Relaxed structures from a DFT study of the gas-phase insertion MoO2Br2 + SiF2 → MoO2(SiBrF2)Br

They can include metastable forms and fragments. Learned potentials proposed many of the starting structures.

A free molecule (2 Br, 2 F, 1 Mo, 2 O and 1 Si atoms, singlet), relaxed in ωB97X-D3(BJ):
8
pbc="F F F"
Mo 0.813 0.923 -0.498
Br 1.337 0.145 -2.687
F -1.165 -0.309 2.089
Si -0.849 -0.668 0.579
F -2.232 -0.69 -0.2
Br 0.044 -2.662 0.48
O 2.022 0.874 0.642
O 0.03 2.387 -0.406

The reactants' complex (2 Br, 2 F, 1 Mo, 2 O and 1 Si atoms, singlet), relaxed in ωB97X-D3(BJ):
8
pbc="F F F"
Mo -0.733 0.13 0.718
Br -1.329 2.4 0.352
Br -1.791 -1.512 -0.622
O 0.955 -0.099 0.899
O -1.355 -0.161 2.21
F 0.415 0.545 -1.459
Si 1.964 0.143 -0.902
F 1.874 -1.445 -1.197
